Relaxed structures: monolayer PdS2 on Nb2CS2

The learned potential PET-MAD placed the sheet on the contact. DFT then relaxed the sheet and the contact's outer planes.

The sheet on a slab of the contact (C32Nb64Pd10S84), relaxed in r2SCAN+rVV10:
190
Lattice="0 5.5261 0 -27.035 0 0 0 0 32.9699" pbc="T T F"
S -23.656 1.842 7.18
S -20.276 1.842 7.18
S -16.897 1.842 7.18
S -13.517 1.842 7.18
S -10.138 1.842 7.18
S -6.759 1.842 7.18
S -3.379 1.842 7.18
S 0 1.842 7.18
S -25.345 4.605 7.18
S -21.966 4.605 7.18
S -18.587 4.605 7.18
S -15.207 4.605 7.18
S -11.828 4.605 7.18
S -8.448 4.605 7.18
S -5.069 4.605 7.18
S -1.69 4.605 7.18
Nb -23.656 0 8.802
Nb -20.276 0 8.802
Nb -16.897 0 8.802
Nb -13.517 0 8.802
Nb -10.138 0 8.802
Nb -6.759 0 8.802
Nb -3.379 0 8.802
Nb 0 0 8.802
Nb -25.345 2.763 8.802
Nb -21.966 2.763 8.802
Nb -18.587 2.763 8.802
Nb -15.207 2.763 8.802
Nb -11.828 2.763 8.802
Nb -8.448 2.763 8.802
Nb -5.069 2.763 8.802
Nb -1.69 2.763 8.802
C -25.345 0.921 9.991
C -21.966 0.921 9.991
C -18.587 0.921 9.991
C -15.207 0.921 9.991
C -11.828 0.921 9.991
C -8.448 0.921 9.991
C -5.069 0.921 9.991
C -1.69 0.921 9.991
C -23.656 3.684 9.991
C -20.276 3.684 9.991
C -16.897 3.684 9.991
C -13.517 3.684 9.991
C -10.138 3.684 9.991
C -6.759 3.684 9.991
C -3.379 3.684 9.991
C 0 3.684 9.991
Nb -23.656 1.842 11.183
Nb -20.276 1.842 11.183
Nb -16.897 1.842 11.183
Nb -13.517 1.842 11.183
Nb -10.138 1.842 11.183
Nb -6.759 1.842 11.183
Nb -3.379 1.842 11.183
Nb 0 1.842 11.183
Nb -25.345 4.605 11.183
Nb -21.966 4.605 11.183
Nb -18.587 4.605 11.183
Nb -15.207 4.605 11.183
Nb -11.828 4.605 11.183
Nb -8.448 4.605 11.183
Nb -5.069 4.605 11.183
Nb -1.69 4.605 11.183
S -23.656 0 12.804
S -20.276 0 12.804
S -16.897 0 12.804
S -13.517 0 12.804
S -10.138 0 12.804
S -6.759 0 12.804
S -3.379 0 12.804
S 0 0 12.804
S -25.345 2.763 12.804
S -21.966 2.763 12.804
S -18.587 2.763 12.804
S -15.207 2.763 12.804
S -11.828 2.763 12.804
S -8.448 2.763 12.804
S -5.069 2.763 12.804
S -1.69 2.763 12.804
S -23.656 1.842 15.83
S -20.276 1.842 15.83
S -16.897 1.842 15.83
S -13.517 1.842 15.83
S -10.138 1.842 15.83
S -6.759 1.842 15.83
S -3.379 1.842 15.83
S 0 1.842 15.83
S -25.345 4.605 15.83
S -21.966 4.605 15.83
S -18.587 4.605 15.83
S -15.207 4.605 15.83
S -11.828 4.605 15.83
S -8.448 4.605 15.83
S -5.069 4.605 15.83
S -1.69 4.605 15.83
Nb -25.343 2.729 17.447
Nb -21.966 2.727 17.449
Nb -18.588 2.729 17.447
Nb -15.206 2.729 17.447
Nb -11.829 2.728 17.449
Nb -8.448 2.729 17.447
Nb -5.069 2.728 17.449
Nb -1.691 2.729 17.448
Nb -23.656 5.491 17.449
Nb -20.278 5.492 17.447
Nb -16.896 5.493 17.447
Nb -13.518 5.49 17.449
Nb -10.141 5.492 17.447
Nb -6.758 5.492 17.448
Nb -3.38 5.491 17.449
Nb -0.001 5.492 17.447
C -25.345 0.885 18.639
C -21.966 0.883 18.642
C -18.587 0.887 18.637
C -15.207 0.884 18.64
C -11.828 0.882 18.641
C -8.449 0.887 18.638
C -5.069 0.884 18.642
C -1.69 0.885 18.639
C -23.656 3.646 18.641
C -20.277 3.647 18.64
C -13.518 3.646 18.642
C -10.139 3.648 18.639
C -6.759 3.648 18.639
C -3.38 3.647 18.642
C -16.897 3.65 18.637
C 0 3.65 18.638
Nb -23.657 1.802 19.833
Nb -20.275 1.801 19.831
Nb -16.896 1.81 19.826
Nb -13.519 1.8 19.832
Nb -10.137 1.802 19.827
Nb -6.758 1.807 19.831
Nb -3.379 1.8 19.833
Nb 0.001 1.806 19.823
Nb -25.347 4.565 19.827
Nb -21.965 4.563 19.832
Nb -18.589 4.573 19.825
Nb -15.209 4.564 19.831
Nb -11.828 4.565 19.833
Nb -8.45 4.569 19.823
Nb -5.07 4.563 19.832
Nb -1.691 4.57 19.831
S -18.585 2.699 21.437
S -11.828 2.682 21.446
S -8.453 2.698 21.442
S -1.687 2.691 21.44
S -23.656 5.444 21.446
S -27.032 5.462 21.442
S -16.899 5.462 21.437
S -6.762 5.453 21.44
S -25.35 2.692 21.453
S -21.964 2.68 21.452
S -15.208 2.688 21.46
S -5.066 2.685 21.459
S -13.52 5.444 21.453
S -3.382 5.448 21.459
S -20.276 5.451 21.46
S -10.134 5.455 21.452
S -18.528 1.451 24.441
S -13.113 1.483 24.444
S -2.307 1.463 24.439
S -22.337 4.247 24.444
S -16.922 4.215 24.44
S -6.109 4.228 24.441
S -23.923 1.485 24.452
S -7.705 1.466 24.454
S -11.527 4.247 24.452
S -0.709 4.229 24.453
Pd -21.775 0.869 25.074
Pd -16.368 0.853 25.065
Pd -10.962 0.873 25.074
Pd -5.553 0.857 25.075
Pd -0.148 0.864 25.069
Pd -24.488 3.636 25.074
Pd -19.082 3.616 25.065
Pd -13.675 3.631 25.075
Pd -8.267 3.627 25.071
Pd -2.861 3.62 25.073
S -19.631 0.237 25.736
S -8.819 0.247 25.737
S -3.409 0.243 25.736
S -25.039 0.258 25.73
S -14.225 0.254 25.728
S -26.631 3.01 25.737
S -21.225 3.018 25.727
S -15.819 3 25.737
S -10.411 3.021 25.73
S -5.005 3.006 25.736
